Relaxed crystal structures

KGa2Bi3 (P-421m), relaxed in r2SCAN:
{"group": "P-42_1m", "cell": {"a": 6.457, "c": 8.745}, "sites": [["K", "2c", 0, 0.5, 0.1858], ["Ga", "4e", 0.1376, 0.6376, 0.8268], ["Bi", "2a", 0, 0, 0], ["Bi", "4e", 0.2292, 0.7292, 0.5195]]}

K2PbBi3 (R-3m), relaxed in r2SCAN:
{"group": "R-3m", "cell": {"a": 6.804, "c": 16.162}, "sites": [["K", "6c", 0, 0, 0.3759], ["Pb", "3a", 0, 0, 0], ["Bi", "9d", 0.5, 0, 0.5]]}

KBaBi4 (F-43m), relaxed in r2SCAN:
{"group": "F-43m", "cell": {"a": 9.549}, "sites": [["K", "4a", 0, 0, 0], ["Ba", "4c", 0.25, 0.25, 0.25], ["Bi", "16e", 0.6251, 0.6251, 0.6251]]}

KBi2Te3 (P-3m1), relaxed in r2SCAN:
{"group": "P-3m1", "cell": {"a": 4.741, "c": 11.295}, "sites": [["K", "1a", 0, 0, 0], ["Te", "2d", "1/3", "2/3", 0.2047], ["Bi", "2d", "2/3", "1/3", 0.3429], ["Te", "1b", 0, 0, 0.5]]}

K2Bi3Te6 (C2/m), relaxed in r2SCAN:
{"group": "C2/m", "cell": {"a": 7.644, "b": 13.261, "c": 8.973, "beta": 106.62}, "sites": [["K", "4h", 0, 0.334, 0.5], ["Bi", "4g", 0, 0.1695, 0], ["Bi", "2b", 0, 0.5, 0], ["Te", "4i", 0.2363, 0, 0.2121], ["Te", "8j", 0.2386, 0.3342, 0.2123]]}

K3Bi8 (P-4m2), relaxed in r2SCAN:
{"group": "P-4m2", "cell": {"a": 6.666, "c": 9.486}, "sites": [["K", "1c", 0.5, 0.5, 0.5], ["K", "2g", 0, 0.5, 0.2342], ["Bi", "4j", 0.2483, 0, 0.3726], ["Bi", "4k", 0.2487, 0.5, 0.875]]}

CsKBi4 (P63mc), relaxed in r2SCAN:
{"group": "P6_3mc", "cell": {"a": 6.738, "c": 11.523}, "sites": [["K", "2b", "1/3", "2/3", 0.0625], ["Cs", "2b", "1/3", "2/3", 0.4347], ["Bi", "2a", 0, 0, -0.0001], ["Bi", "6c", 0.8354, 0.1646, 0.2435]]}

KBi2 (P63/mmc), relaxed in r2SCAN:
{"group": "P6_3/mmc", "cell": {"a": 6.647, "c": 11.332}, "sites": [["K", "4f", "1/3", "2/3", 0.0653], ["Bi", "2a", 0, 0, 0], ["Bi", "6h", 0.8317, 0.6634, 0.25]]}

CsKBi4 (P-6m2), relaxed in r2SCAN:
{"group": "P-6m2", "cell": {"a": 6.743, "c": 11.501}, "sites": [["Cs", "2h", "1/3", "2/3", 0.1893], ["K", "2i", "2/3", "1/3", 0.3167], ["Bi", "2g", 0, 0, 0.2498], ["Bi", "3j", 0.8365, 0.1635, 0], ["Bi", "3k", 0.1653, 0.8347, 0.5]]}

K2PbBi3 (P63/mmc), relaxed in r2SCAN:
{"group": "P6_3/mmc", "cell": {"a": 6.879, "c": 10.568}, "sites": [["K", "4f", "1/3", "2/3", 0.0669], ["Pb", "2a", 0, 0, 0], ["Bi", "6h", 0.8248, 0.6496, 0.25]]}
